Relaxed structures from a DFT study of an As dangling bond (backed by one Al, one Ga and one In) near the interface of Al2O3 on As-terminated In0.5Ga0.5As(001)

They can include metastable forms and reference structures, such as a clean host or a free molecule. Learned potentials proposed many of the starting structures, and made any amorphous part.

A reaction's end (Al58As56Ga24H4In24O81, charge +1, net moment 1 μB), relaxed in r2SCAN:
247
Lattice="11.849 0 0 0 11.7451 0 -0.5169 -0.4714 31.2563" pbc="T T T"
H 2.831 3.354 0.003
As 3.898 4.422 0.126
As 0.937 0.759 0.238
As 7.944 2.081 0.234
As 8.168 7.73 0.261
As 10.672 4.865 0.389
As 0.688 6.536 0.447
As 9.61 9.723 0.625
As 4.015 9.962 0.642
In 11.806 2.796 1.574
In 5.724 3.017 1.646
Ga 8.538 0.039 1.735
In 5.996 8.648 1.681
Ga 2.641 11.694 1.743
Ga 2.614 5.698 1.849
Ga 9.055 5.959 1.879
In 11.691 8.627 1.865
As 4.169 1.413 3.09
As 10.099 1.417 3.102
As 7.408 4.456 3.083
As 4.155 7.231 3.082
As 1.428 4.151 3.309
As 1.434 10.143 3.258
As 7.335 10.229 3.273
As 10.173 7.321 3.528
Ga 8.706 2.865 4.576
In 5.751 5.788 4.647
In 11.629 11.66 4.649
In 5.686 -0.05 4.681
Ga 2.873 2.803 4.72
Ga 2.832 8.683 4.671
In 11.743 5.679 4.8
Ga 8.717 8.797 4.813
As 1.45 1.331 6.122
As 7.354 1.407 6.088
As 4.15 10.172 6.145
As 4.209 4.294 6.155
As 10.037 4.257 6.158
As 1.49 7.226 6.163
As 7.308 7.274 6.155
As 10.105 10.231 6.219
Ga 8.708 -0.044 7.613
In 5.791 2.829 7.648
In 11.694 2.805 7.605
Ga 2.827 5.756 7.62
Ga 8.687 5.782 7.604
In 11.711 8.695 7.64
Ga 2.781 11.619 7.63
In 5.745 8.734 7.666
As 4.168 1.345 9.084
As 10.086 1.368 9.082
As 1.432 4.306 9.058
As 7.351 4.332 9.107
As 4.158 7.215 9.087
As 10.064 7.234 9.075
As 1.441 10.166 9.116
As 7.364 10.224 9.084
Ga 2.797 2.837 10.527
Ga 8.742 2.854 10.532
In 11.643 5.734 10.547
In 5.776 -0.093 10.606
In 11.673 -0.104 10.567
In 5.721 5.767 10.6
Ga 2.793 8.654 10.561
Ga 8.716 8.74 10.558
As 1.406 1.418 11.991
As 7.385 1.439 12.023
As 1.38 7.199 12.004
As 7.329 7.261 12.01
As 4.205 10.085 11.995
As 10.095 10.188 12.048
As 10.095 4.24 12.051
As 4.138 4.264 12.059
Ga 2.808 -0.127 13.305
Ga 8.675 5.741 13.412
Ga 8.774 0.005 13.485
Ga 2.685 5.696 13.485
In -0.174 8.677 13.52
In -0.151 2.817 13.609
In 5.807 2.866 13.567
In 5.772 8.669 13.606
As 4.149 1.27 14.792
As 1.444 10.278 14.817
As 4.023 7.138 14.931
As 9.985 7.163 14.883
As 7.431 10.297 14.896
As 10.14 1.362 15.144
As 1.401 4.276 15.144
As 7.331 4.447 15.057
Ga 8.797 8.805 16.326
Ga 2.862 8.879 16.274
In 5.632 -0.184 16.371
Ga 2.79 2.546 16.412
Ga 8.708 2.951 16.465
In 11.536 5.803 16.497
In -0.078 -0.213 16.62
In 5.526 5.74 16.584
As 0.772 7.993 17.503
As 6.595 7.99 17.514
H 8.428 0.344 17.727
As 2.132 0.606 17.79
As 7.323 1.383 17.756
As 4.562 3.532 17.763
As 10.659 9.484 17.936
As 4.68 9.62 17.868
As 9.987 4.516 18.241
H 1.107 7.713 18.955
Al 2.997 3.963 19.44
O 9.587 -0.247 19.74
O 1.393 4.669 19.755
O 6.868 5.899 19.825
Al -0.176 3.743 19.86
Al 6.909 7.844 19.912
O -0.011 1.955 19.968
Al 8.625 5.711 19.969
Al 1.568 1.055 20.089
Al 7.454 1.748 20.183
O 6.926 9.613 20.2
O 4.496 0.358 20.318
O 8.767 7.485 20.4
Al 10.389 1.045 20.493
O 9.125 2.332 20.515
Al 8.315 10.669 20.522
O 3.807 5.167 20.569
Al 5.604 10.821 20.612
O 2.733 2.511 20.673
O 6.09 2.803 20.704
Al 4.493 1.971 20.759
O 7.107 0.172 20.94
Al 5.465 5.747 20.877
Al 2.115 5.847 21.048
O 5.442 7.514 21.091
O 1.147 -0.123 21.292
O 2.618 7.522 21.426
O 11.135 3.863 21.587
O 8.732 4.957 21.598
O 0.37 6.395 21.611
Al 9.841 8.245 21.658
O -0.312 8.894 21.861
O 9.121 9.87 21.882
Al 9.326 3.321 22.008
Al 4.132 8.314 22.017
O 4.715 10.034 22.011
O 10.491 0.731 22.274
O 6.231 5.13 22.409
Al 1.067 7.846 22.42
Al 0.654 10.4 22.379
O 4.412 2.649 22.502
Al 6.173 3.33 22.458
O 1.97 4.759 22.503
O 7.786 2.548 22.641
Al 0.17 4.987 22.627
Al 2.699 3.187 22.705
Al 7.918 5.9 22.914
O 9.285 7.16 22.986
O 1.916 9.388 23.068
Al 9.736 10.855 23.213
Al 11.403 1.836 23.332
O 1.235 2.407 23.299
Al 4.783 10.967 23.573
O 10.089 2.989 23.668
O 4.095 7.713 23.726
O 5.884 0.733 23.751
O 11.41 10.74 23.826
O 8.466 0.017 24.008
Al 7.465 1.474 24.008
O 3.524 0.502 24.112
O 1.231 7.272 24.122
O 7.089 7.061 24.225
O 6.111 3.142 24.314
O 11.433 5.158 24.316
Al 4.626 1.933 24.419
O 8.306 4.851 24.379
O 6.122 9.99 24.364
O 9.054 9.435 24.536
O 3.216 3.293 24.607
Al 8.807 7.714 24.617
Al 2.574 8.547 24.587
Al 5.396 7.182 24.779
Al 9.947 4.285 24.886
O 3.755 9.957 24.862
Al 7.705 10.44 24.95
O -0.047 1.412 25.026
Al 6.677 4.62 25.101
Al 1.523 2.399 25.189
O 5.119 5.476 25.264
Al 0.831 6.018 25.339
Al -0.131 -0.283 25.402
Al 3.008 -0.304 25.666
O 7.894 1.654 25.806
Al 3.612 4.604 25.796
O 2.503 5.902 25.957
O 9.562 6.956 25.957
Al 5.309 9.842 25.986
O 1.345 10.735 25.962
O 0.99 3.722 26.21
O 2.444 1.302 26.267
O 4.932 1.954 26.254
O 5.324 8.082 26.319
O 9.858 3.446 26.436
O 2.234 8.43 26.364
O 10.314 0.021 26.483
Al 9.527 1.653 26.584
O 7.095 10.262 26.591
Al 6.548 2.318 26.752
O 6.81 4.082 26.752
O 0.303 6.666 26.927
O 4.403 11.105 26.883
Al 10.598 7.527 27.221
O 11.146 9.224 27.273
O 3.521 3.842 27.446
Al 1.132 9.542 27.364
Al 3.496 2.024 27.514
Al 2.158 6.953 27.491
Al 1.101 3.653 27.956
Al 5.216 7.599 28.044
Al 10.604 10.798 27.984
Al 9.688 3.699 28.277
Al 6.757 4.824 28.348
O 3.843 6.513 28.291
Al 7.668 10.025 28.255
O 9.368 1.925 28.359
O 6.879 2.03 28.429
O 6.599 6.562 28.419
O 8.368 8.471 28.387
O 0.438 11.104 28.404
O 1.825 2.115 28.587
Al 4.742 11.229 28.639
O 11.349 4.1 28.66
O 1.69 5.28 28.689
O 1.764 8.417 28.715
O 9.034 11.112 28.719
O 8.465 4.897 28.759
O 10.324 6.756 28.817
O 4.699 9.132 28.789
O 4.431 1.335 28.901
Al 3.63 4.859 28.98
O 6.528 11.179 29.013
Al 8.431 6.85 29.059
Al 7.994 0.815 29.194
O 5.421 4.112 29.25
O 2.953 11.021 29.165
Al 1.534 0.455 29.332
Al -0.086 5.738 29.292
Al 3.065 9.264 29.56
Al 5.649 2.353 29.703
H 9.507 9.433 30.447

A reaction's end (Al58As56Ga24H4In24O81, charge +1, net moment 1 μB), relaxed in r2SCAN:
247
Lattice="11.849 0 0 0 11.7451 0 -0.5169 -0.4714 31.2563" pbc="T T T"
As 3.696 4.039 0.051
As 0.328 6.542 0.132
As 8.174 7.729 0.232
As 7.974 2.031 0.269
As 10.51 4.706 0.29
As 1.725 1.434 0.363
As 9.644 9.69 0.617
H 1.613 5.903 0.676
As 3.558 9.393 0.654
In 5.911 8.722 1.499
In 5.718 2.975 1.601
Ga 8.541 -0.003 1.727
In 11.773 2.857 1.676
Ga 2.892 11.505 1.712
Ga 9.005 5.891 1.84
In 11.723 8.575 1.883
Ga 3.151 5.392 2.034
As 4.281 1.312 3.119
As 10.156 1.318 3.109
As 7.419 4.373 3.091
As 4.369 7.176 3.163
As 1.462 10.13 3.245
As 7.329 10.155 3.212
As 1.495 4.17 3.334
As 10.188 7.223 3.485
Ga 8.761 2.812 4.559
Ga 2.877 8.615 4.637
Ga 2.914 2.697 4.705
In 5.843 5.689 4.741
In 5.785 11.633 4.719
In 11.677 11.583 4.693
In -0.055 5.677 4.841
Ga 8.734 8.727 4.755
As 1.485 1.276 6.142
As 7.429 1.364 6.11
As 4.191 10.113 6.134
As 4.233 4.2 6.17
As 10.088 4.21 6.152
As 1.542 7.212 6.184
As 7.379 7.227 6.186
As 10.107 10.156 6.206
Ga 8.75 -0.103 7.627
In -0.121 2.758 7.615
Ga 2.864 5.695 7.619
Ga 8.747 5.732 7.622
Ga 2.831 11.558 7.633
In 5.829 2.76 7.663
In -0.117 8.657 7.65
In 5.776 8.68 7.667
As 4.204 1.283 9.101
As 10.124 1.316 9.092
As 1.462 4.26 9.067
As 7.387 4.284 9.109
As 4.19 7.161 9.089
As 10.107 7.187 9.098
As 1.472 10.123 9.121
As 7.39 10.174 9.093
Ga 2.828 2.788 10.532
Ga 8.77 2.805 10.537
In 5.806 -0.15 10.625
In -0.14 -0.148 10.58
In -0.172 5.684 10.566
In 5.754 5.717 10.603
Ga 2.82 8.604 10.563
Ga 8.742 8.695 10.566
As 1.432 1.38 12.002
As 7.407 1.399 12.032
As 1.407 7.158 12.017
As 7.35 7.221 12.017
As 4.223 10.038 12.007
As 4.161 4.223 12.064
As 10.114 4.196 12.062
As 10.117 10.149 12.054
Ga 2.827 -0.169 13.314
Ga 8.693 5.703 13.418
Ga 8.796 -0.032 13.492
Ga 2.706 5.654 13.495
In -0.154 8.637 13.525
In -0.133 2.776 13.619
In 5.824 2.826 13.573
In 5.789 8.623 13.617
As 4.158 1.239 14.802
As 1.453 10.245 14.825
As 4.035 7.099 14.944
As 9.999 7.131 14.889
As 7.446 10.262 14.899
As 7.339 4.415 15.062
As 10.151 1.329 15.155
As 1.413 4.239 15.154
Ga 2.867 8.845 16.277
Ga 8.81 8.773 16.333
In 5.648 -0.215 16.368
Ga 2.79 2.505 16.424
Ga 8.716 2.924 16.47
In 11.545 5.77 16.505
In -0.072 -0.247 16.63
In 5.538 5.706 16.598
As 0.779 7.961 17.514
As 6.596 7.97 17.512
H 8.426 0.325 17.739
As 2.129 0.573 17.809
As 7.321 1.364 17.755
As 4.547 3.504 17.788
As 10.667 9.452 17.95
As 4.679 9.599 17.865
As 9.971 4.504 18.245
H 1.12 7.683 18.965
Al 2.966 3.974 19.438
O 9.569 -0.254 19.738
O 1.361 4.673 19.754
O 6.845 5.901 19.827
Al -0.199 3.735 19.87
Al 6.887 7.847 19.909
O -0.026 1.945 19.975
Al 8.603 5.713 19.964
Al 1.553 1.042 20.103
Al 7.437 1.747 20.18
O 6.901 9.614 20.203
O 4.473 0.366 20.31
O 8.745 7.49 20.384
Al 10.37 1.038 20.491
O 9.108 2.327 20.513
Al 8.289 10.673 20.523
O 3.773 5.181 20.561
Al 5.574 10.822 20.603
Al 4.478 1.988 20.723
O 2.706 2.52 20.676
O 6.079 2.813 20.686
O 7.079 0.173 20.936
Al 5.434 5.754 20.87
Al 2.075 5.86 21.045
O 5.408 7.518 21.083
O 1.139 -0.134 21.312
O 2.574 7.529 21.445
O 11.114 3.853 21.599
O 8.708 4.957 21.594
O 0.327 6.396 21.616
Al 9.817 8.256 21.641
O -0.343 8.895 21.883
O 9.099 9.881 21.883
Al 9.298 3.319 22.003
Al 4.099 8.312 22.013
O 4.671 10.036 21.999
O 10.48 0.729 22.272
Al 6.151 3.337 22.441
O 6.203 5.137 22.398
Al 0.624 10.395 22.398
O 4.398 2.655 22.481
O 1.943 4.77 22.495
Al 1.019 7.827 22.462
O 7.757 2.549 22.63
Al 0.141 4.992 22.639
Al 2.685 3.199 22.666
Al 7.886 5.906 22.903
O 9.253 7.168 22.958
O 1.857 9.365 23.112
Al 9.711 10.868 23.221
Al 11.385 1.852 23.32
O 1.218 2.428 23.276
Al 4.744 10.97 23.56
O 10.047 2.978 23.665
O 4.066 7.714 23.725
O 5.857 0.73 23.757
O 11.388 10.761 23.85
O 8.44 0.049 24.005
Al 7.426 1.498 24.017
O 3.494 0.51 24.089
O 7.064 7.092 24.191
O 1.192 7.212 24.162
O 6.093 3.141 24.298
O 11.387 5.147 24.324
O 6.08 9.983 24.343
Al 4.602 1.942 24.406
O 8.268 4.863 24.376
O 9.015 9.469 24.519
O 3.209 3.327 24.586
Al 8.769 7.749 24.569
Al 2.542 8.519 24.593
Al 5.381 7.199 24.769
Al 9.901 4.277 24.875
O 3.708 9.962 24.859
Al 7.655 10.47 24.923
O -0.048 1.453 25.019
Al 1.518 2.45 25.148
Al 6.649 4.608 25.104
O 5.111 5.491 25.252
Al -0.145 -0.237 25.413
Al 0.817 5.914 25.403
Al 2.979 -0.28 25.653
O 7.847 1.657 25.83
Al 3.606 4.629 25.795
O 9.556 7.001 25.889
O 2.517 5.951 25.986
Al 5.269 9.859 25.971
O 1.316 10.801 26.041
O 1.004 3.837 26.143
O 2.436 1.354 26.217
O 4.917 1.971 26.242
O 5.297 8.098 26.31
O 9.817 3.452 26.429
O 2.166 8.449 26.354
O 10.309 0.067 26.499
Al 9.481 1.674 26.598
O 7.05 10.31 26.564
Al 6.516 2.323 26.796
O 6.77 4.085 26.758
O 4.375 11.139 26.854
O 0.247 6.62 27.043
Al 10.518 7.611 27.169
O 11.131 9.273 27.263
O 3.507 3.863 27.442
Al 1.117 9.569 27.394
Al 3.489 2.049 27.48
Al 2.216 7.002 27.5
Al 1.121 3.683 27.914
Al 5.221 7.633 28.046
Al 10.57 10.839 27.997
Al 7.625 10.075 28.227
Al 9.665 3.717 28.294
O 3.855 6.545 28.31
O 8.297 8.512 28.336
O 9.326 1.948 28.368
Al 6.729 4.827 28.358
O 6.585 6.572 28.4
O 1.782 2.123 28.498
O 6.83 2.092 28.49
O 11.343 4.155 28.543
O 0.371 11.124 28.529
Al 4.715 11.247 28.611
O 8.437 4.914 28.744
O 1.719 5.296 28.654
O 10.219 6.817 28.728
O 1.766 8.436 28.701
O 8.996 11.141 28.718
O 4.704 9.18 28.763
O 4.394 1.352 28.878
Al -0.084 5.867 28.909
Al 3.614 4.878 29.018
Al 8.376 6.889 29.019
O 6.498 11.232 28.989
O 2.932 11.024 29.123
Al 7.946 0.845 29.213
Al 1.561 0.485 29.282
O 5.382 4.156 29.273
Al 3.074 9.28 29.588
Al 5.554 2.395 29.753
H 9.563 9.4 30.44

A reaction's end (Al58As56Ga24H4In24O81, charge +1, net moment 1 μB), relaxed in HSE06:
247
Lattice="11.849 0 0 0 11.7451 0 -0.5169 -0.4714 31.2563" pbc="T T T"
As 0.925 0.748 0.23
As 7.948 2.079 0.221
As 4.145 4.707 0.184
As 8.152 7.724 0.275
As 10.653 4.843 0.381
H 5.226 5.76 0.374
As 0.655 6.511 0.444
As 9.594 9.702 0.635
As 3.993 9.931 0.642
In 11.8 2.784 1.561
Ga 8.532 0.024 1.736
In 5.744 2.979 1.659
In 5.974 8.627 1.697
Ga 2.62 11.681 1.741
Ga 2.589 5.69 1.844
Ga 9.039 5.936 1.877
In 11.678 8.609 1.859
As 4.161 1.398 3.081
As 10.093 1.411 3.096
As 7.399 4.438 3.1
As 4.13 7.231 3.106
As 1.409 4.14 3.298
As 1.415 10.129 3.255
As 7.316 10.219 3.269
As 10.163 7.305 3.521
Ga 8.705 2.856 4.586
In 5.732 5.779 4.647
In 11.615 11.649 4.643
In 5.678 -0.056 4.681
Ga 2.861 2.795 4.715
Ga 2.82 8.684 4.686
In 11.736 5.673 4.795
Ga 8.705 8.785 4.809
As 1.434 1.321 6.117
As 7.341 1.398 6.091
As 4.2 4.284 6.155
As 10.04 4.252 6.162
As 1.472 7.219 6.167
As 7.293 7.263 6.151
As 4.144 10.175 6.152
As 10.098 10.222 6.214
Ga 8.698 -0.055 7.614
In 5.78 2.822 7.647
In 11.689 2.796 7.607
Ga 2.814 5.747 7.621
Ga 8.68 5.775 7.605
In 11.697 8.689 7.641
Ga 2.77 11.619 7.636
In 5.736 8.726 7.663
As 4.163 1.342 9.089
As 10.082 1.36 9.081
As 1.419 4.297 9.063
As 7.337 4.324 9.106
As 4.152 7.21 9.085
As 10.057 7.229 9.078
As 1.425 10.16 9.116
As 7.35 10.213 9.085
Ga 2.789 2.833 10.535
Ga 8.732 2.846 10.532
In 11.634 5.73 10.548
In 5.767 -0.101 10.604
In 11.664 -0.11 10.569
In 5.713 5.762 10.597
Ga 2.784 8.649 10.562
Ga 8.706 8.733 10.563
As 1.393 1.411 11.994
As 7.372 1.43 12.024
As 1.369 7.194 12.007
As 7.314 7.255 12.013
As 4.202 10.081 11.995
As 10.09 4.236 12.051
As 4.136 4.262 12.064
As 10.09 10.182 12.052
Ga 2.803 -0.13 13.306
Ga 8.664 5.734 13.412
Ga 8.766 -0.001 13.49
Ga 2.68 5.695 13.49
In -0.18 8.673 13.522
In -0.16 2.814 13.608
In 5.8 2.859 13.567
In 5.761 8.664 13.606
As 4.143 1.27 14.798
As 1.439 10.27 14.818
As 4.02 7.14 14.939
As 9.979 7.16 14.881
As 7.411 10.292 14.899
As 10.137 1.36 15.144
As 1.386 4.275 15.144
As 7.319 4.439 15.059
Ga 8.789 8.802 16.318
Ga 2.855 8.879 16.285
In 5.624 -0.182 16.374
Ga 2.779 2.551 16.413
Ga 8.706 2.95 16.47
In 11.528 5.806 16.495
In -0.076 -0.21 16.607
In 5.517 5.736 16.582
As 0.749 8.001 17.493
As 6.581 7.987 17.512
H 8.433 0.337 17.722
As 2.137 0.594 17.783
As 7.324 1.373 17.754
As 4.569 3.522 17.76
As 10.653 9.494 17.915
As 4.688 9.617 17.868
As 9.994 4.508 18.242
H 1.078 7.715 18.944
Al 3.005 3.948 19.446
O 9.58 -0.247 19.741
O 1.403 4.653 19.761
O 6.872 5.896 19.829
Al -0.168 3.73 19.864
Al 6.907 7.836 19.91
O -0.011 1.942 19.967
Al 8.628 5.707 19.97
Al 1.565 1.037 20.085
Al 7.457 1.733 20.182
O 6.927 9.603 20.202
O 4.494 0.341 20.322
O 8.77 7.478 20.397
Al 10.389 1.038 20.496
O 9.125 2.325 20.516
Al 8.312 10.663 20.518
O 3.815 5.155 20.572
Al 5.603 10.807 20.609
O 2.741 2.495 20.679
O 6.09 2.783 20.706
Al 4.497 1.951 20.763
O 7.102 0.159 20.934
Al 5.469 5.739 20.879
Al 2.124 5.83 21.055
O 5.442 7.502 21.094
O 1.129 -0.141 21.283
O 2.622 7.507 21.424
O 11.143 3.849 21.589
O 8.739 4.947 21.596
O 0.385 6.372 21.616
Al 9.83 8.239 21.66
O -0.318 8.871 21.858
O 9.125 9.867 21.876
Al 9.331 3.311 22.007
Al 4.132 8.305 22.016
O 4.717 10.023 22.014
O 10.491 0.724 22.274
O 6.24 5.114 22.406
Al 1.07 7.832 22.41
Al 0.64 10.382 22.369
O 4.418 2.634 22.504
Al 6.178 3.313 22.457
O 1.984 4.744 22.506
O 7.79 2.537 22.641
Al 0.186 4.965 22.631
Al 2.707 3.17 22.698
Al 7.923 5.879 22.911
O 9.26 7.156 22.982
O 1.911 9.378 23.053
Al 9.73 10.845 23.213
Al 11.412 1.828 23.32
O 1.24 2.402 23.292
Al 4.783 10.959 23.575
O 10.099 2.979 23.662
O 4.091 7.709 23.725
O 5.887 0.725 23.756
O 11.402 10.722 23.821
O 8.462 0.005 24.01
Al 7.467 1.465 24.006
O 3.532 0.492 24.116
O 1.227 7.274 24.115
O 7.079 7.019 24.244
O 6.118 3.135 24.313
O 11.441 5.147 24.319
Al 4.629 1.924 24.419
O 8.317 4.838 24.374
O 6.115 9.981 24.366
O 9.034 9.421 24.523
O 3.217 3.276 24.602
Al 8.794 7.7 24.617
Al 2.567 8.546 24.575
Al 5.382 7.166 24.78
Al 9.954 4.266 24.881
O 3.751 9.948 24.859
Al 7.695 10.43 24.945
O -0.029 1.392 25.003
Al 6.673 4.629 25.081
Al 1.533 2.38 25.184
O 5.1 5.461 25.256
Al 0.819 6.038 25.334
Al -0.127 -0.292 25.392
Al 3.012 -0.313 25.666
O 7.901 1.65 25.797
Al 3.592 4.59 25.787
O 2.484 5.889 25.95
O 9.569 6.969 25.954
Al 5.306 9.828 25.984
O 1.346 10.726 25.956
O 0.998 3.686 26.216
O 2.45 1.288 26.271
O 4.934 1.954 26.251
O 5.322 8.07 26.315
O 2.221 8.421 26.348
O 9.862 3.435 26.434
O 10.331 0.029 26.484
Al 9.525 1.649 26.587
O 7.093 10.243 26.586
Al 6.552 2.327 26.727
O 6.816 4.088 26.732
O 0.3 6.667 26.933
O 4.405 11.09 26.878
Al 10.592 7.53 27.227
O 11.147 9.225 27.279
O 3.509 3.835 27.437
Al 1.13 9.537 27.357
Al 3.501 2.018 27.511
Al 2.156 6.953 27.476
Al 1.113 3.639 27.955
Al 5.215 7.589 28.04
Al 10.62 10.805 27.982
Al 7.674 10.013 28.246
Al 9.693 3.693 28.277
Al 6.759 4.816 28.332
O 3.837 6.51 28.263
O 9.374 1.92 28.358
O 6.893 2.01 28.396
O 6.592 6.551 28.427
O 8.365 8.458 28.394
O 0.454 11.098 28.402
O 1.847 2.111 28.602
Al 4.751 11.221 28.63
O 11.355 4.091 28.652
O 8.463 4.89 28.748
O 1.694 5.266 28.691
O 1.776 8.417 28.7
O 9.04 11.103 28.704
O 10.32 6.746 28.814
O 4.705 9.12 28.786
O 4.442 1.323 28.891
Al 3.621 4.862 28.954
O 6.537 11.167 29.005
Al 8.427 6.84 29.064
Al 7.998 0.802 29.176
O 5.423 4.076 29.204
O 2.971 11.017 29.175
Al 1.549 0.45 29.337
Al -0.085 5.729 29.279
Al 3.073 9.259 29.548
Al 5.672 2.334 29.669
H 9.474 9.428 30.456

A reaction's end (Al58As56Ga24H4In24O81, charge +1, net moment 1 μB), relaxed in HSE06:
247
Lattice="11.849 0 0 0 11.7451 0 -0.5169 -0.4714 31.2563" pbc="T T T"
As 3.689 4.018 0.049
As 0.31 6.514 0.119
As 8.177 7.73 0.242
As 7.989 2.038 0.269
As 10.493 4.683 0.273
As 1.762 1.466 0.363
H 1.584 5.84 0.62
As 9.648 9.675 0.625
As 3.559 9.378 0.655
In 5.92 8.73 1.492
In 5.718 2.96 1.593
Ga 8.552 -0.004 1.725
In 11.777 2.859 1.665
Ga 2.903 11.502 1.705
Ga 9.001 5.877 1.833
In 11.731 8.553 1.869
Ga 3.184 5.385 2.045
As 4.288 1.307 3.118
As 10.171 1.32 3.102
As 7.413 4.36 3.082
As 4.388 7.186 3.16
As 1.459 10.12 3.225
As 7.332 10.157 3.206
As 1.494 4.175 3.323
As 10.195 7.211 3.472
Ga 8.767 2.81 4.555
Ga 2.879 8.617 4.63
Ga 2.912 2.697 4.699
In 5.851 5.688 4.735
Ga 8.741 8.723 4.745
In 5.791 11.63 4.717
In 11.685 11.575 4.68
In -0.05 5.677 4.836
As 1.482 1.272 6.135
As 7.43 1.363 6.106
As 10.097 4.21 6.147
As 4.198 10.114 6.129
As 4.24 4.202 6.161
As 1.541 7.213 6.179
As 7.382 7.225 6.18
As 10.117 10.154 6.196
Ga 8.755 -0.105 7.622
In -0.118 2.756 7.609
Ga 2.868 5.695 7.615
Ga 8.753 5.732 7.621
In -0.113 8.659 7.645
Ga 2.835 11.56 7.631
In 5.832 2.763 7.655
In 5.781 8.678 7.659
As 4.212 1.288 9.097
As 10.131 1.317 9.089
As 1.46 4.26 9.062
As 7.385 4.284 9.105
As 4.197 7.164 9.086
As 10.116 7.191 9.096
As 1.47 10.125 9.118
As 7.389 10.172 9.087
Ga 2.831 2.792 10.531
Ga 8.771 2.805 10.535
In -0.137 -0.146 10.579
In 5.811 -0.148 10.617
In -0.166 5.687 10.563
In 5.757 5.719 10.599
Ga 2.823 8.607 10.562
Ga 8.745 8.696 10.566
As 1.429 1.384 12.001
As 7.404 1.398 12.031
As 1.406 7.161 12.017
As 7.347 7.223 12.016
As 4.232 10.044 12.004
As 4.168 4.229 12.064
As 10.12 4.201 12.058
As 10.123 10.152 12.055
Ga 2.833 -0.162 13.312
Ga 8.692 5.704 13.416
Ga 8.797 -0.03 13.495
Ga 2.71 5.66 13.498
In -0.151 8.641 13.524
In -0.134 2.781 13.615
In 5.825 2.828 13.571
In 5.79 8.628 13.613
As 4.161 1.248 14.807
As 1.456 10.248 14.822
As 4.042 7.111 14.947
As 10.002 7.135 14.887
As 7.437 10.264 14.902
As 7.334 4.417 15.063
As 10.156 1.337 15.155
As 1.405 4.247 15.153
Ga 8.811 8.778 16.326
Ga 2.868 8.854 16.282
In 5.647 -0.205 16.369
Ga 2.786 2.518 16.426
Ga 8.719 2.933 16.475
In 11.542 5.779 16.505
In -0.062 -0.236 16.616
In 5.535 5.711 16.595
As 0.766 7.976 17.5
As 6.59 7.976 17.512
H 8.433 0.33 17.738
As 2.139 0.569 17.805
As 7.324 1.365 17.754
As 4.556 3.507 17.787
As 10.671 9.469 17.927
As 4.693 9.604 17.862
As 9.98 4.506 18.25
H 1.103 7.697 18.951
Al 2.974 3.966 19.449
O 9.559 -0.247 19.744
O 1.37 4.664 19.765
O 6.85 5.907 19.837
Al -0.192 3.728 19.879
Al 6.886 7.846 19.911
O -0.027 1.938 19.977
Al 8.607 5.718 19.973
Al 1.547 1.027 20.103
Al 7.436 1.74 20.181
O 6.902 9.611 20.212
O 4.469 0.354 20.319
O 8.749 7.493 20.387
Al 10.366 1.039 20.499
O 9.105 2.328 20.517
Al 8.285 10.675 20.526
O 3.78 5.176 20.57
Al 5.572 10.814 20.607
Al 4.48 1.971 20.737
O 2.714 2.511 20.685
O 6.075 2.799 20.693
O 7.072 0.169 20.933
Al 5.438 5.753 20.875
Al 2.082 5.85 21.056
O 5.407 7.514 21.089
O 1.121 -0.148 21.309
O 2.577 7.521 21.451
O 11.12 3.844 21.606
O 8.714 4.956 21.6
O 0.339 6.381 21.624
Al 9.804 8.259 21.65
O -0.351 8.877 21.892
O 9.103 9.889 21.883
Al 9.298 3.316 22.007
Al 4.099 8.308 22.019
O 4.671 10.031 22.007
O 10.477 0.733 22.278
Al 6.152 3.329 22.444
O 6.208 5.128 22.4
Al 0.608 10.383 22.398
O 4.402 2.644 22.489
O 1.952 4.76 22.502
Al 1.02 7.817 22.464
O 7.757 2.546 22.636
Al 0.153 4.978 22.647
Al 2.69 3.189 22.662
Al 7.885 5.896 22.908
O 9.227 7.174 22.96
O 1.845 9.358 23.112
Al 9.701 10.87 23.23
Al 11.389 1.855 23.314
O 1.222 2.43 23.274
Al 4.739 10.966 23.569
O 10.05 2.977 23.664
O 4.062 7.717 23.731
O 5.857 0.726 23.772
O 11.378 10.759 23.853
O 8.433 0.05 24.015
Al 7.421 1.502 24.026
O 3.498 0.506 24.096
O 7.053 7.07 24.209
O 1.196 7.205 24.162
O 6.097 3.138 24.303
O 11.39 5.142 24.329
Al 4.602 1.938 24.413
O 8.271 4.86 24.38
O 6.068 9.979 24.351
O 8.991 9.47 24.511
O 3.211 3.321 24.586
Al 8.751 7.751 24.571
Al 2.534 8.516 24.593
Al 5.369 7.193 24.777
Al 9.904 4.269 24.874
O 3.698 9.96 24.864
Al 7.639 10.474 24.924
O -0.036 1.451 25.007
Al 1.525 2.448 25.143
Al 6.644 4.616 25.097
O 5.097 5.485 25.248
Al -0.143 -0.232 25.412
Al 0.819 5.917 25.406
Al 2.978 -0.281 25.656
O 7.843 1.66 25.836
Al 3.594 4.624 25.796
O 9.554 7.028 25.888
O 2.514 5.953 25.992
Al 5.261 9.853 25.977
O 1.313 10.805 26.045
O 1.017 3.836 26.138
O 2.438 1.353 26.216
O 4.914 1.978 26.246
O 5.288 8.093 26.315
O 2.148 8.447 26.349
O 9.816 3.449 26.429
O 10.32 0.086 26.503
Al 9.472 1.679 26.606
O 7.04 10.304 26.565
Al 6.512 2.338 26.792
O 6.763 4.098 26.754
O 4.372 11.138 26.853
O 0.242 6.622 27.045
Al 10.517 7.62 27.168
O 11.128 9.282 27.271
O 3.501 3.865 27.443
Al 1.112 9.57 27.393
Al 3.485 2.052 27.479
Al 2.213 7.006 27.502
Al 1.128 3.688 27.908
Al 10.574 10.852 27.997
Al 5.216 7.633 28.052
Al 7.62 10.082 28.225
Al 9.662 3.721 28.298
O 3.848 6.548 28.319
O 9.319 1.955 28.371
Al 6.726 4.83 28.357
O 6.579 6.574 28.408
O 8.281 8.52 28.355
O 1.784 2.126 28.493
O 6.826 2.104 28.486
O 11.344 4.155 28.53
O 0.371 11.129 28.536
Al 4.715 11.253 28.606
O 8.433 4.92 28.739
O 1.715 5.298 28.653
O 10.21 6.821 28.719
O 1.772 8.446 28.695
O 8.993 11.15 28.706
O 4.707 9.183 28.762
O 4.393 1.356 28.875
Al -0.093 5.867 28.897
Al 3.609 4.878 29.016
Al 8.369 6.896 29.02
O 6.497 11.242 28.984
O 2.939 11.029 29.128
Al 7.939 0.852 29.206
Al 1.567 0.489 29.279
O 5.379 4.162 29.273
Al 3.079 9.284 29.586
Al 5.551 2.402 29.746
H 9.547 9.4 30.445
